Relaxed point defects in YSb3S6 (P21/m)

Each is one defect in a periodic cell, named by the atoms that it adds and removes. Nearby atoms may have rearranged, and its site needn't be the most stable one. Unless it was free, the lattice is the bulk crystal's, which may come from another functional.

One Sb vacancy (S36Sb17Y6), relaxed in r2SCAN+rVV10:
59
Lattice="-0.1755 0 11.0651 11.1642 0 -0.0791 10.9887 11.4675 10.9861" pbc="T T T"
Sb 6.046 0.959 2.12
S 2.177 1.365 2.834
S 8.008 0.898 3.566
S 5.115 2.784 4.096
S 12.719 2.499 4.377
Y 14.754 4.675 5.292
Y 3.645 0.867 5.462
Y 7.452 2.79 5.54
S 9.84 0.898 6.048
S 9.66 4.897 6.034
S 5.964 4.705 6.811
S 6.05 0.867 6.864
S 2.98 2.794 7.337
S 14.163 6.549 7.306
Sb 10.805 6.553 7.489
Sb 10.921 2.734 7.613
S 8.63 2.909 8.616
Sb 16.102 6.607 8.822
S 8.654 6.822 8.781
Sb 4.87 2.798 8.96
S 11.468 4.849 9.442
S 11.507 1.101 9.497
S 11.534 8.628 9.831
S 15.079 4.707 10.242
S 15.112 8.532 10.231
S 3.945 0.906 10.339
Sb 9.178 1.021 10.393
Sb 9.148 4.934 10.425
Sb 9.059 8.959 10.781
Sb 12.592 10.304 11.338
Sb 12.737 6.697 11.404
S 6.822 6.597 11.649
S 17.981 10.415 11.62
S 6.848 2.802 11.688
Sb 12.919 2.878 11.787
S 10.489 2.967 12.305
S 10.329 10.684 12.289
S 10.398 6.582 12.362
Sb 5.869 4.707 12.995
Sb 16.927 8.501 12.984
S 13.23 8.59 13.114
S 13.278 4.86 13.292
Sb 10.795 4.711 14.162
S 18.88 8.491 14.478
S 7.816 4.705 14.571
Sb 11.072 8.616 14.707
S 15.936 10.395 15.023
S 15.947 6.631 15.058
S 12.257 6.726 15.828
S 12.371 10.288 15.994
Y 18.326 10.428 16.378
Y 7.175 6.615 16.522
Y 14.539 8.507 16.532
S 9.428 8.727 17.06
S 16.99 8.526 17.87
Sb 10.839 10.476 18.24
S 14.079 10.472 18.431
S 19.683 10.525 19.815
Sb 15.99 10.478 19.978
